Relaxed structures: InAs/Al0.5Ga0.5As0.3125Sb0.6875 on GaSb(110)

Each layer is strained to the substrate's lattice, and an alloy is one quasirandom cell.

Bulk Al0.5Ga0.5As0.3125Sb0.6875, strained in its (110) plane (8 Al, 5 As, 8 Ga and 11 Sb atoms), relaxed in r2SCAN+rVV10:
32
Lattice="8.6394 0 0 0 12.218 0 0 0 8.3859" pbc="T T T"
Ga 4.307 0.008 1.049
As 2.158 4.593 1.087
As 6.477 4.581 1.089
Al 8.635 5.917 1.066
Sb 2.157 10.714 1.087
Sb 6.476 10.702 1.084
Al 0.01 0.095 1.172
Al 4.317 5.984 1.158
As 0.016 1.633 3.128
Sb 4.312 1.606 3.124
Ga 6.564 3.045 3.063
Ga 2.087 3.117 3.142
Sb 0.006 7.583 3.126
As 4.307 7.552 3.12
Al 2.273 9.036 3.129
Ga 6.378 9.032 3.148
Ga 8.635 0.111 5.124
Ga 4.239 6.072 5.13
Ga 4.322 0.041 5.236
As 2.174 4.59 5.204
Sb 6.477 4.59 5.216
Al 0.114 6.002 5.231
Sb 2.158 10.722 5.198
Sb 6.478 10.714 5.202
Sb 0.007 1.625 7.345
Al 2.169 3.239 7.341
Sb 4.298 7.56 7.347
Al 6.488 9.12 7.332
Al 2.145 9.155 7.347
Sb 4.3 1.612 7.356
Ga 6.456 3.138 7.434
Sb 0.015 7.56 7.361

A superlattice of the two layers (16 Al, 42 As, 16 Ga, 32 In and 22 Sb atoms), relaxed in r2SCAN:
128
Lattice="8.6394 0 0 0 12.218 0 0 0 33.9453" pbc="T T T"
As 2.156 4.487 0.999
As 6.477 4.482 1.052
In 4.317 6.016 1.091
In 8.637 6.009 1.146
As 2.159 10.607 1.099
As 6.477 10.601 1.056
In 0.002 12.144 1.075
In 4.315 12.136 1.129
As 8.635 1.427 3.242
In 2.159 2.945 3.173
In 6.477 2.952 3.212
As 4.321 7.533 3.249
In 2.157 9.049 3.236
In 6.478 9.063 3.218
As 4.321 1.431 3.276
As 8.633 7.536 3.283
As 2.159 4.472 5.345
As 6.479 4.477 5.374
In 0 5.995 5.416
In 4.318 6 5.399
As 2.158 10.588 5.381
As 6.478 10.591 5.374
In 0 12.116 5.4
In 4.316 12.113 5.416
In 2.159 2.958 7.518
In 6.479 2.954 7.531
In 2.159 9.053 7.527
In 6.479 9.053 7.522
As 0 1.432 7.551
As 4.318 1.435 7.552
As 0 7.531 7.554
As 4.318 7.528 7.553
As 2.159 4.474 9.689
As 6.479 4.477 9.691
In 0 6 9.7
In 4.318 6.004 9.715
As 2.159 10.596 9.666
As 6.479 10.595 9.665
In 0 12.119 9.708
In 4.318 12.115 9.693
As 4.319 1.412 11.849
In 2.161 2.937 11.844
In 6.477 2.934 11.835
As 0.001 7.549 11.832
In 2.159 9.074 11.812
In 6.48 9.073 11.816
As 0 1.411 11.881
As 4.319 7.546 11.864
As 2.161 4.478 13.99
As 6.478 4.484 13.966
In 0.001 5.993 13.956
In 4.319 6.002 14.013
As 2.159 10.584 13.973
As 6.48 10.586 13.978
In 4.318 12.121 14.018
In 0.001 12.127 14.068
As 4.323 1.496 16.139
As 8.637 7.458 16.141
In 2.152 9.008 16.086
In 6.487 9.017 16.099
As 8.634 1.498 16.221
In 2.165 3.042 16.213
In 6.473 3.049 16.178
As 4.322 7.469 16.223
Ga 4.316 0.098 18.143
Al 8.636 6.034 18.147
Sb 2.159 10.811 18.235
Al 0.009 0.191 18.3
As 2.156 4.713 18.315
As 6.481 4.704 18.276
Al 4.32 6.093 18.284
Sb 6.482 10.803 18.271
Sb 4.309 1.711 20.231
Ga 6.568 3.152 20.231
Sb 0.012 7.689 20.231
As 0.021 1.734 20.262
Ga 2.085 3.231 20.33
As 4.306 7.656 20.257
Al 2.279 9.145 20.284
Ga 6.377 9.128 20.319
Ga 8.637 0.21 22.255
Ga 4.237 6.174 22.272
Ga 4.323 0.147 22.353
As 2.173 4.697 22.38
Sb 6.479 4.695 22.377
Al 0.116 6.11 22.35
Sb 2.16 10.825 22.357
Sb 6.48 10.816 22.366
Sb 0.011 1.721 24.477
Sb 4.301 1.709 24.488
Al 2.169 3.335 24.498
Sb 0.018 7.664 24.492
Sb 4.3 7.67 24.484
Al 6.491 9.224 24.496
Al 2.146 9.26 24.51
Ga 6.46 3.233 24.586
Ga 4.309 0.104 26.574
As 2.159 4.699 26.612
As 6.479 4.685 26.618
Al 8.636 6.02 26.587
Sb 6.478 10.796 26.642
Al 0.011 0.191 26.683
Al 4.318 6.085 26.668
Sb 2.158 10.808 26.65
As 0.014 1.738 28.624
Sb 4.314 1.711 28.648
Ga 6.564 3.158 28.597
As 4.306 7.642 28.633
Ga 2.085 3.22 28.655
Sb 0.005 7.669 28.663
Al 2.272 9.121 28.696
Ga 6.375 9.117 28.709
Ga 8.636 0.184 30.583
Ga 4.235 6.172 30.645
Ga 4.32 0.119 30.742
As 2.169 4.69 30.722
Sb 6.478 4.689 30.765
Al 0.113 6.111 30.789
Sb 2.155 10.812 30.77
Sb 6.481 10.807 30.76
Sb 0.012 1.666 32.784
Al 2.162 3.266 32.797
Sb 4.297 7.737 32.8
Sb 4.292 1.661 32.871
Ga 6.463 3.148 32.924
Sb 0.02 7.733 32.886
Al 6.485 9.265 32.943
Al 2.152 9.307 32.981
